Relaxed structures from a DFT study of GaBr3 adsorbed on hydroxylated α-Al2O3(0001), with 15.3 bridging OH per nm²

They can include metastable forms and reference structures, such as a clean host or a free molecule. Learned potentials proposed many of the starting structures, and made any amorphous part.

The free adsorbate (3 Br and 1 Ga atoms), relaxed in r2SCAN+rVV10:
4
pbc="F F F"
Ga 0 0 0
Br -2.137 -0.694 -0.039
Br 1.164 -0.054 1.921
Br 0.973 0.747 -1.883

A slab (49 Al, 3 Br, 1 Ga, 21 H and 84 O atoms), relaxed in r2SCAN+rVV10 with the first 35 atoms held:
158
Lattice="12.5758 0 0 -6.2879 10.891 0 0 0 28" pbc="T T F"
Al 0.001 0 5
Al 8.085 1.556 5
Al 3.594 3.112 5
Al -0.897 4.668 5
Al 7.187 6.224 5
Al 2.696 7.78 5
Al -1.796 9.335 5
O 11.002 0.59 5.137
O 1.299 1.069 5.137
O 3.871 1.453 5.137
O 6.511 2.146 5.137
O 9.383 2.625 5.137
O -0.621 3.009 5.137
O 2.019 3.702 5.137
O 4.892 4.181 5.137
O 7.464 4.565 5.137
O -2.472 5.258 5.137
O 0.401 5.737 5.137
O 2.972 6.121 5.137
O 5.612 6.814 5.137
O -4.091 7.293 5.137
O -1.519 7.677 5.137
O 1.121 8.369 5.137
O 3.994 8.848 5.137
O 6.565 9.233 5.137
O -3.37 9.925 5.137
O -0.498 10.404 5.137
O 2.074 10.789 5.137
Al 5.391 1.038 6.002
Al 0.899 2.594 6.002
Al 8.984 4.149 6.002
Al 4.492 5.705 6.002
Al 0.001 7.261 6.002
Al -4.49 8.817 6.002
Al 3.594 10.373 6.002
Al 2.695 0.518 6.283
Al 10.78 2.074 6.282
Al 6.292 3.631 6.281
Al 1.797 5.187 6.28
Al -2.696 6.743 6.28
Al 5.391 8.299 6.283
Al 0.899 9.855 6.279
O 4.276 0.068 7.28
O 6.79 0.558 7.274
O 9.6 0.931 7.277
O -0.213 1.623 7.281
O 2.297 2.124 7.289
O 5.109 2.493 7.282
O 7.87 3.175 7.278
O 10.382 3.669 7.273
O 0.621 4.046 7.287
O 3.377 4.73 7.286
O 5.887 5.222 7.282
O 8.698 5.599 7.277
O -1.117 6.29 7.274
O 1.401 6.78 7.277
O 4.204 7.151 7.282
O 6.969 7.844 7.279
O -3.093 8.339 7.276
O -0.286 8.713 7.277
O 2.48 9.401 7.275
O 4.994 9.893 7.278
O -4.774 10.27 7.278
Al 3.602 3.111 8.148
Al -0.906 4.666 8.144
Al 2.693 7.784 8.146
Al 0.003 0 8.154
Al 8.09 1.551 8.151
Al 7.189 6.221 8.153
Al -1.8 9.336 8.152
Al 5.396 1.033 8.611
Al 0.899 2.597 8.621
Al 8.977 4.144 8.612
Al 4.494 5.706 8.612
Al -0.011 7.274 8.601
Al -4.495 8.815 8.613
Al 3.596 10.37 8.613
O 0.19 5.636 9.44
O 8.365 0.114 9.46
O 11.19 0.475 9.466
O 1.117 0.968 9.468
O 3.864 1.675 9.45
O 6.705 2.03 9.454
O 9.205 2.515 9.463
O -0.624 3.234 9.459
O 2.221 3.615 9.517
O 4.694 4.083 9.499
O 7.46 4.785 9.46
O -2.295 5.141 9.463
O 2.969 6.313 9.481
O 5.799 6.699 9.463
O 8.299 7.183 9.462
O -1.524 7.9 9.46
O 1.312 8.254 9.451
O 3.811 8.73 9.457
O 6.566 9.457 9.463
O -3.186 9.812 9.463
O -0.68 10.295 9.463
Al 1.728 5.215 10.34
Al 2.695 0.507 10.391
Al 10.785 2.069 10.393
Al 6.311 3.619 10.394
Al -2.699 6.74 10.39
Al 5.401 8.294 10.396
Al 0.907 9.845 10.389
Al 12.554 0.015 10.729
Al 8.072 1.567 10.722
Al 3.61 3.086 10.715
Al -0.937 4.682 10.718
Al 7.166 6.238 10.727
Al 2.692 7.795 10.717
Al -1.814 9.351 10.723
O 5.149 2.616 11.528
O 0.638 4.237 11.532
O 1.556 6.65 11.545
O 4.231 7.309 11.548
O 6.944 0.435 11.602
H 4.819 0.601 11.646
O 9.611 1.094 11.566
O -0.42 1.54 11.623
O 2.46 2.01 11.599
O 7.672 3.09 11.615
O -2.037 3.551 11.615
O 6.027 5.108 11.593
O 8.706 5.761 11.562
O -1.323 6.208 11.614
H -0.583 6.837 11.629
O 6.771 7.762 11.621
O -2.948 8.224 11.6
O -0.273 8.868 11.566
O 2.274 9.306 11.62
O 5.135 9.774 11.601
O -4.767 10.444 11.571
O -2.219 10.874 11.616
H 0.34 2.144 11.659
H 8.42 3.709 11.66
H 4.094 5.244 11.678
H 7.528 8.371 11.652
H 3.026 9.921 11.662
O 3.34 4.624 11.864
H 7.309 0.172 12.45
H 9.777 1.331 12.478
H 2.748 1.724 12.47
H 5.371 2.744 12.456
H -1.667 3.28 12.459
H 0.724 4.347 12.483
H 6.316 4.84 12.472
H 8.868 5.976 12.481
H 1.683 6.57 12.495
H 4.337 7.513 12.48
H -2.594 7.954 12.451
H -0.109 9.121 12.475
H 5.475 9.497 12.456
H -4.602 10.66 12.489
Ga 3.291 4.564 13.79
Br 1.537 3.245 14.544
Br 5.305 3.748 14.626
Br 2.955 6.733 14.575
